Relaxed surfaces of CoNiGa2 (P4/mmm)

Miller indices refer to the conventional cell with roughly a = 2.9 Å, c = 5.8 Å. A slab's termination, or an adsorbate's site, needn't be the most stable one. Unless it was free, the lattice is the bulk crystal's, which may come from another functional.

A (110) slab (5 Co, 10 Ga and 5 Ni atoms, net moment 1.8 μB), relaxed in RPBE:
20
Lattice="4.1788 0 0 0 5.7715 0 0 0 22.3776" pbc="T T F"
Ga 2.089 1.416 6.838
Ga 2.089 4.355 6.838
Co 0 0 7.122
Ni 0 2.886 7.098
Ga 0 1.423 9.088
Ni 2.089 2.886 9.138
Ga 0 4.349 9.088
Co 2.089 0 9.178
Co 0 0 11.189
Ga 2.089 1.429 11.189
Ni 0 2.886 11.189
Ga 2.089 4.343 11.189
Co 2.089 0 13.199
Ni 2.089 2.886 13.239
Ga 0 1.423 13.289
Ga 0 4.349 13.289
Co 0 0 15.256
Ni 0 2.886 15.28
Ga 2.089 1.416 15.54
Ga 2.089 4.355 15.54

A (110) slab with C added as an adsorbate (1 C, 10 Co, 20 Ga and 10 Ni atoms, net moment 3.5 μB), relaxed in RPBE with the first 24 atoms held:
41
Lattice="4.1788 5.7715 0 -4.1788 5.7715 0 0 0 22.3776" pbc="T T F"
Ga -2.089 4.355 5.589
Ga 2.089 4.355 5.589
Ga -2.089 7.188 5.589
Ga 2.089 7.188 5.589
Ni 0 2.886 5.85
Ni 0 8.657 5.85
Co 0 0 5.872
Co 0 5.771 5.872
Ga 0 1.423 7.839
Ga 0 4.349 7.839
Ga 0 7.194 7.839
Ga 0 10.12 7.839
Ni -2.089 2.886 7.886
Ni 2.089 2.886 7.886
Co -2.089 5.771 7.929
Co 2.089 5.771 7.929
Co 0 0 9.939
Ni 0 2.886 9.939
Ga -2.089 4.342 9.939
Ga 2.089 4.342 9.939
Co 0 5.771 9.939
Ga -2.089 7.201 9.939
Ga 2.089 7.201 9.939
Ni 0 8.657 9.939
Ni -2.059 2.886 12.007
Ni 2.059 2.886 12.007
Ga 0 4.374 12.031
Co -2.129 5.781 11.986
Co 2.129 5.781 11.986
Ga 0 7.195 11.988
Ga 0 10.077 11.978
Ga 0 1.433 12.106
Co 0 5.834 13.976
Ni 0 8.637 13.998
Co 0 11.322 14.058
Ni 0 3.199 14.224
Ga -2.024 7.204 14.305
Ga 2.024 7.204 14.305
Ga -2.091 4.39 14.354
Ga 2.091 4.39 14.354
C 0 1.437 14.608

A (110) slab with C added as an adsorbate (1 C, 10 Co, 20 Ga and 10 Ni atoms, net moment 5.7 μB), relaxed in RPBE with the first 24 atoms held:
41
Lattice="4.1788 5.7715 0 -4.1788 5.7715 0 0 0 22.3776" pbc="T T F"
Ga -2.089 4.355 5.589
Ga 2.089 4.355 5.589
Ga -2.089 7.188 5.589
Ga 2.089 7.188 5.589
Ni 0 2.886 5.85
Ni 0 8.657 5.85
Co 0 0 5.872
Co 0 5.771 5.872
Ga 0 1.423 7.839
Ga 0 4.349 7.839
Ga 0 7.194 7.839
Ga 0 10.12 7.839
Ni -2.089 2.886 7.886
Ni 2.089 2.886 7.886
Co -2.089 5.771 7.929
Co 2.089 5.771 7.929
Co 0 0 9.939
Ni 0 2.886 9.939
Ga -2.089 4.342 9.939
Ga 2.089 4.342 9.939
Co 0 5.771 9.939
Ga -2.089 7.201 9.939
Ga 2.089 7.201 9.939
Ni 0 8.657 9.939
Ga 0.005 1.437 12.03
Ni 2.089 2.911 11.99
Ga -0.005 4.334 12.03
Co 2.089 5.772 11.984
Ga -0.005 7.209 12.03
Ni 2.089 8.633 11.99
Ga 0.005 10.106 12.03
Co -2.089 5.772 12.053
Ni 0 2.886 14.039
Co -3.941 5.771 14.01
C -2.089 5.771 14.011
Co -0.238 5.771 14.01
Ni 0 8.657 14.039
Ga 2.089 4.45 14.204
Ga 2.089 7.093 14.204
Ga -2.089 3.874 14.728
Ga -2.089 7.668 14.727

A (110) slab (10 Co, 20 Ga and 10 Ni atoms, net moment 3.8 μB), relaxed in RPBE with the first 24 atoms held:
40
Lattice="4.1788 5.7715 0 -4.1788 5.7715 0 0 0 22.3776" pbc="T T F"
Ga -2.089 4.355 5.589
Ga 2.089 4.355 5.589
Ga -2.089 7.188 5.589
Ga 2.089 7.188 5.589
Ni 0 2.886 5.85
Ni 0 8.657 5.85
Co 0 0 5.872
Co 0 5.771 5.872
Ga 0 1.423 7.839
Ga 0 4.349 7.839
Ga 0 7.194 7.839
Ga 0 10.12 7.839
Ni -2.089 2.886 7.886
Ni 2.089 2.886 7.886
Co -2.089 5.771 7.929
Co 2.089 5.771 7.929
Co 0 0 9.939
Ni 0 2.886 9.939
Ga -2.089 4.342 9.939
Ga 2.089 4.342 9.939
Co 0 5.771 9.939
Ga -2.089 7.201 9.939
Ga 2.089 7.201 9.939
Ni 0 8.657 9.939
Co -2.09 5.772 11.95
Co 2.09 5.772 11.95
Ga 0 1.423 12.042
Ni -2.088 2.888 11.989
Ni 2.088 2.888 11.989
Ga 0 4.355 12.037
Ga 0 7.195 12.038
Ga 0 10.123 12.035
Co 0 -0.001 14.009
Ni 0 2.897 14.028
Co 0 5.776 14.014
Ni 0 8.661 14.026
Ga -2.09 4.359 14.276
Ga 2.09 4.359 14.276
Ga -2.091 7.191 14.295
Ga 2.091 7.191 14.295
